Relaxed structures: Pbam Pb3O4(110) on I-42d CaGeN2(110)

2 cells of Pb3O4(110) on 3 of CaGeN2(110), with [001] along [001]; the film is strained by +2.8% and −3.9% in the plane and +1.1% along its normal. The learned potential PET-MAD placed the film on the substrate, for up to three pairs of terminations. DFT then relaxed up to 6 Å on each side of the interface, with the rest of the substrate held and the rest of the film rigid, and the same atoms of each slab alone.

The interface (30 Ca, 30 Ge, 60 N, 64 O and 48 Pb atoms), relaxed in r2SCAN+rVV10:
232
Lattice="4.7829 5.2024 0 -10.8793 5.2024 0 0 0 53.76" pbc="T T F"
N -6.432 5.138 6.573
N -1.211 5.138 6.573
N 4.01 5.138 6.573
Ca -0.342 2.442 6.699
Ca -6 7.644 6.699
Ca -0.779 7.644 6.699
Ge -8.044 5.354 7.208
Ge -2.823 5.354 7.208
Ge 2.398 5.354 7.208
N -3.359 1.696 7.303
N -9.017 6.898 7.303
N -3.797 6.898 7.303
N -8.606 4.334 8.604
N -3.386 4.334 8.604
N 1.835 4.334 8.604
Ca -10.75 5.261 8.8
Ca -5.529 5.261 8.8
Ca -0.309 5.261 8.8
Ge -2.841 2.594 8.861
Ge 2.38 2.594 8.861
Ge -3.278 7.796 8.861
N -1.043 2.167 9.097
N -6.702 7.369 9.097
N -1.481 7.369 9.097
N -3.658 2.141 10.462
N 1.563 2.141 10.462
N -4.096 7.343 10.462
Ge -5.441 2.609 10.732
Ge -0.22 2.609 10.732
Ge -5.879 7.811 10.732
Ca -8.215 5.225 10.785
Ca -2.995 5.225 10.785
Ca 2.226 5.225 10.785
N -6.022 4.347 11.044
N -0.801 4.347 11.044
N -6.46 9.55 11.044
N -0.593 1.745 12.355
N -6.251 6.947 12.355
N -1.031 6.947 12.355
Ge 0 0 12.659
Ca -2.829 2.601 12.659
Ca 2.392 2.601 12.659
Ge -5.659 5.202 12.659
Ge -0.438 5.202 12.659
Ca -3.267 7.803 12.659
N -9.091 4.758 12.963
N -3.87 4.758 12.963
N 1.351 4.758 12.963
N -6.48 4.758 14.276
N -1.26 4.758 14.276
N 3.961 4.758 14.276
Ca -5.44 2.601 14.581
Ca -0.219 2.601 14.581
Ge -8.269 5.202 14.581
Ge -3.048 5.202 14.581
Ge 2.173 5.202 14.581
Ca -5.877 7.803 14.581
N -3.203 1.745 14.885
N -8.862 6.947 14.885
N -3.641 6.947 14.885
N -8.643 4.346 16.198
N -3.422 4.346 16.198
N 1.799 4.346 16.198
Ca 0 0 16.502
Ge -2.829 2.601 16.502
Ge 2.392 2.601 16.502
Ca -5.659 5.202 16.502
Ca -0.438 5.202 16.502
Ge -3.267 7.803 16.502
N -1.041 2.157 16.807
N -6.699 7.359 16.807
N -1.479 7.359 16.807
N -3.651 2.157 18.12
N 1.57 2.157 18.12
N -4.089 7.359 18.12
Ge -5.44 2.601 18.424
Ge -0.219 2.601 18.424
Ca -8.269 5.202 18.424
Ca -3.048 5.202 18.424
Ca 2.173 5.202 18.424
Ge -5.877 7.803 18.424
N -6.032 4.346 18.728
N -0.812 4.346 18.728
N -6.47 9.549 18.728
N -6.328 6.901 19.987
N -0.542 1.8 20.07
N -0.993 6.94 20.057
Ca 2.33 2.543 20.34
Ca -2.774 2.596 20.325
Ge -5.651 5.195 20.323
Ca -3.132 7.894 20.289
Ge -0.036 0.05 20.35
Ge -0.44 5.183 20.373
N -3.87 4.721 20.585
N 1.335 4.694 20.686
N -9.127 4.772 20.655
N -6.5 4.661 21.884
N -1.286 4.779 22.019
N 3.958 4.842 21.985
Ca -5.814 8.001 22.044
Ge -8.246 5.231 22.232
Ge -3.085 5.167 22.191
Ge 2.163 5.144 22.32
Ca -0.566 7.756 22.34
Ca -0.012 2.742 22.407
N -3.735 6.9 22.414
N -3.208 1.689 22.493
N -8.76 6.944 22.669
N -3.655 4.269 23.755
Ge -3.146 7.88 23.803
Ge -2.687 2.724 23.856
N 1.711 4.273 23.915
N -8.495 4.365 23.87
Ca -5.763 5.515 24.011
Ge -8.133 7.913 24.19
N -6.35 7.765 24.253
Ca -5.924 10.171 24.307
N -1.077 2.477 24.501
N -1.648 7.288 24.533
Ca -0.86 5.043 24.67
O 2.283 2.549 26.065
Pb -6.09 3.516 26.378
O -0.093 0.234 26.473
Pb -3.923 6.283 26.603
Pb -0.046 2.533 26.688
Pb 2.358 5.056 26.672
O -1.979 4.761 26.881
O 0.353 7.255 26.973
O -7.867 4.981 27.791
O -2.408 7.408 27.894
O -5.408 7.628 27.863
Pb -7.611 7.139 28.092
Pb -5.264 9.841 28.235
O -4.658 4.871 28.265
Pb -3.247 3.358 28.378
Pb -0.89 5.966 28.4
O -1.755 1.881 28.629
O 3.417 4.089 28.558
O 1.173 1.596 28.73
O 0.687 4.562 28.723
O -1.977 4.579 29.757
O 0.372 7.19 29.785
Pb -7.005 4.229 29.93
Pb -4.593 6.843 30.044
O -6.852 6.516 30.079
Pb -0.231 2.964 30.166
Pb 2.111 5.588 30.197
O -4.568 9.225 30.164
O -2.499 2.569 32.054
O -0.107 5.17 32.054
Pb -2.439 4.905 32.245
Pb -9.034 6.183 32.161
Pb -0.048 7.506 32.245
Pb -6.643 8.784 32.161
O -7.286 4.565 32.558
O -4.894 7.166 32.558
O 0.381 2.332 33.59
O 2.772 4.933 33.59
O -7.588 7.241 33.689
O -5.197 9.842 33.689
Pb -1.79 1.922 33.976
Pb 0.602 4.523 33.976
Pb -6.037 5.823 33.973
Pb -3.645 8.424 33.973
O -4.486 4.401 34.264
O -2.095 7.002 34.264
O -1.57 4.114 34.363
O 0.822 6.715 34.363
O -7.18 4.472 35.388
O -4.789 7.073 35.388
Pb 1.247 1.541 35.713
Pb 3.638 4.142 35.713
Pb -5.434 2.862 35.791
Pb -3.043 5.464 35.791
O -1.085 1.271 35.901
O 1.307 3.873 35.901
O -5.23 5.08 37.722
O -2.839 7.681 37.722
Pb -0.887 3.492 37.83
Pb 1.505 6.093 37.83
Pb -7.562 4.815 37.914
Pb -5.171 7.416 37.914
O 0.862 1.874 38.227
O 3.254 4.475 38.227
O -2.351 4.843 39.259
O 0.041 7.444 39.259
O -1.832 1.949 39.357
O 0.559 4.55 39.357
Pb -0.281 0.53 39.642
Pb 2.111 3.131 39.642
Pb -4.521 4.433 39.645
Pb -2.13 7.034 39.645
O -7.218 6.913 39.932
O -4.826 9.514 39.932
O -6.693 4.024 40.032
O -4.301 6.625 40.032
O 0.968 1.781 41.056
O 3.359 4.382 41.056
Pb -1.485 4.052 41.381
Pb 0.907 6.653 41.381
Pb -8.165 5.374 41.459
Pb -5.774 7.975 41.459
O -3.816 3.783 41.57
O -1.425 6.384 41.57
O -10.346 4.993 43.418
O -7.954 7.594 43.418
Pb -6.004 3.402 43.492
Pb -3.613 6.004 43.492
Pb 0.598 2.131 43.559
Pb 2.989 4.732 43.559
O -1.867 4.401 43.869
O 0.524 7.003 43.869
O -4.569 4.484 45.024
O -7.471 4.751 44.952
O -2.178 7.085 45.024
O -5.08 7.352 44.952
Pb -3.008 3.049 45.32
Pb -0.617 5.65 45.32
Pb -7.271 6.966 45.355
Pb -4.88 9.568 45.355
O -1.425 1.592 45.639
O 0.967 4.193 45.639
O -9.452 6.572 45.703
O -7.061 9.173 45.703
O -1.723 4.265 46.647
O 0.668 6.866 46.647
Pb -6.626 3.981 46.975
Pb -4.235 6.582 46.975
Pb -0.001 2.683 47.08
Pb 2.391 5.284 47.08
O -6.499 6.262 47.185
O -4.107 8.863 47.185

The strained slab of Pbam Pb3O4(110) alone (64 O and 48 Pb atoms), relaxed in r2SCAN+rVV10:
112
Lattice="4.7829 5.2024 0 -10.8793 5.2024 0 0 0 34.56" pbc="T T F"
O -10.713 5.268 6.911
O -8.321 7.869 6.911
Pb -6.328 3.64 7.004
Pb -3.937 6.241 7.004
Pb 0.294 2.348 7.127
Pb 2.685 4.949 7.127
O -2.229 4.672 7.442
O 0.162 7.273 7.442
O -4.913 4.739 8.449
O -7.769 4.963 8.389
O -2.521 7.34 8.448
O -5.377 7.564 8.389
Pb -7.556 7.167 8.739
Pb -5.165 9.768 8.74
Pb -3.333 3.287 8.772
Pb -0.941 5.888 8.772
O 1.128 1.583 9.138
O -1.774 1.855 9.069
O 3.52 4.184 9.138
O 0.618 4.456 9.069
O -2.08 4.537 10.221
O 0.311 7.138 10.221
Pb -6.936 4.197 10.517
Pb -4.545 6.798 10.517
Pb -0.352 2.946 10.604
Pb 2.04 5.548 10.604
O -6.865 6.532 10.667
O -4.474 9.133 10.668
O -2.52 2.55 12.524
O -0.128 5.152 12.524
Pb -9.056 6.165 12.631
Pb -6.664 8.766 12.631
Pb -2.461 4.887 12.715
Pb -0.069 7.488 12.715
O -7.307 4.547 13.028
O -4.916 7.148 13.028
O 0.359 2.314 14.06
O 2.751 4.915 14.06
O -7.61 7.223 14.159
O -5.218 9.824 14.159
Pb -1.811 1.904 14.446
Pb 0.58 4.505 14.446
Pb -6.058 5.804 14.443
Pb -3.667 8.406 14.443
O -4.508 4.383 14.734
O -2.116 6.984 14.734
O -1.591 4.096 14.833
O 0.8 6.697 14.833
O -7.202 4.454 15.858
O -4.81 7.055 15.858
Pb 1.225 1.523 16.183
Pb 3.617 4.124 16.183
Pb -5.455 2.844 16.261
Pb -3.064 5.446 16.261
O -1.106 1.253 16.371
O 1.285 3.854 16.371
O -5.251 5.062 18.192
O -2.86 7.663 18.192
Pb -0.908 3.474 18.299
Pb 1.484 6.075 18.299
Pb -7.583 4.797 18.384
Pb -5.192 7.398 18.384
O 0.841 1.856 18.696
O 3.232 4.457 18.696
O -2.372 4.825 19.729
O 0.019 7.426 19.729
O -1.853 1.931 19.827
O 0.538 4.532 19.827
Pb -0.302 0.512 20.111
Pb 2.09 3.113 20.111
Pb -4.543 4.415 20.114
Pb -2.151 7.016 20.114
O -7.239 6.894 20.402
O -4.848 9.495 20.402
O -6.714 4.006 20.502
O -4.323 6.607 20.502
O 0.946 1.763 21.526
O 3.338 4.364 21.526
Pb -1.506 4.034 21.851
Pb -8.187 5.356 21.929
Pb 0.885 6.635 21.851
Pb -5.795 7.957 21.929
O -3.838 3.764 22.039
O -1.446 6.366 22.039
O -10.367 4.974 23.888
O -7.976 7.576 23.888
Pb 0.577 2.113 24.029
Pb -6.026 3.384 23.961
Pb 2.968 4.714 24.029
Pb -3.634 5.986 23.961
O -1.889 4.383 24.339
O 0.503 6.984 24.339
O -7.492 4.733 25.422
O -5.101 7.334 25.422
O -4.59 4.466 25.494
O -2.199 7.067 25.494
Pb -3.03 3.03 25.79
Pb -0.638 5.632 25.79
Pb -7.292 6.948 25.825
Pb -4.901 9.549 25.825
O -1.446 1.574 26.109
O 0.945 4.175 26.109
O -9.474 6.554 26.173
O -7.082 9.155 26.173
O -1.745 4.247 27.116
O 0.647 6.848 27.116
Pb -6.648 3.963 27.445
Pb -4.256 6.564 27.445
Pb -0.022 2.665 27.55
Pb 2.37 5.266 27.55
O -6.52 6.244 27.654
O -4.128 8.845 27.654
